Relaxed surfaces of Li2GaC3 (P-3m1)

Miller indices refer to the conventional cell with roughly a = 4.3 Å, c = 7.8 Å. A slab's termination, or an adsorbate's site, needn't be the most stable one. Unless it was free, the lattice is the bulk crystal's, which may come from another functional.

A (0001) slab (24 C, 8 Ga and 16 Li atoms), relaxed in r2SCAN with the first 24 atoms held:
48
Lattice="4.3137 0 0 0 7.4716 0 0 0 31.2248" pbc="T T F"
Li 2.157 1.245 11.837
Li 0 4.981 11.837
C 1.438 0 13.725
C 2.876 0 13.725
C 0.719 1.245 13.725
C 3.595 1.245 13.725
C 1.438 2.491 13.725
C 2.876 2.491 13.725
C 0.719 3.736 13.725
C 3.594 3.736 13.725
C 1.438 4.981 13.725
C 2.876 4.981 13.725
C 0.719 6.227 13.725
C 3.595 6.227 13.725
Li 0 2.491 15.612
Li 2.157 6.226 15.612
Li 0 0 16.731
Li 2.157 3.736 16.731
Ga 2.157 1.245 17.663
Ga 0 4.981 17.663
Ga 0 2.491 18.369
Ga 2.157 6.226 18.369
Li 0 0 19.301
Li 2.157 3.736 19.301
Li 2.157 3.147 7.357
Li 2.157 6.043 7.463
Li 0 0.223 7.644
Ga 0 5.033 8.728
Ga 2.157 1.085 9.083
Ga 0 2.482 9.118
Li 2.157 3.684 10.003
Ga 2.157 6.145 10.097
Li 0 0.026 10.297
Li 2.157 1.24 20.433
Li 0 5.002 20.437
C 1.44 0.029 22.347
C 2.874 0.029 22.347
C 0.719 1.274 22.342
C 3.595 1.274 22.342
C 1.44 2.527 22.348
C 2.874 2.527 22.348
C 0.72 3.778 22.344
C 3.594 3.778 22.344
C 0.719 6.261 22.342
C 3.594 6.261 22.342
C 1.44 5.023 22.351
C 2.874 5.023 22.351
Li 0 2.528 24.092

A (0001) slab (12 C, 4 Ga and 8 Li atoms), relaxed in r2SCAN with the first 10 atoms held:
24
Lattice="4.3137 0 0 -2.1569 3.7358 0 0 0 29.3371" pbc="T T F"
Ga 0 2.491 11.674
Li 0 0 12.606
Li 2.157 1.245 13.725
C 1.438 0 15.612
C 2.876 0 15.612
C -0.719 1.245 15.612
C 0.719 1.245 15.612
C -1.438 2.491 15.612
C 1.438 2.491 15.612
Li 0 2.491 17.5
C 1.438 0 6.952
C 2.876 0 6.952
C -0.719 1.245 6.952
C 0.719 1.245 6.952
C -1.438 2.491 6.952
C 1.438 2.491 6.952
Li 0 2.491 8.89
Li 0 0 10.069
Ga 2.157 1.245 10.935
Li 0 0 18.761
Ga 2.157 1.245 19.5
Ga 0 2.491 20.524
Li 0 0 21.256
Li 2.157 1.245 22.279
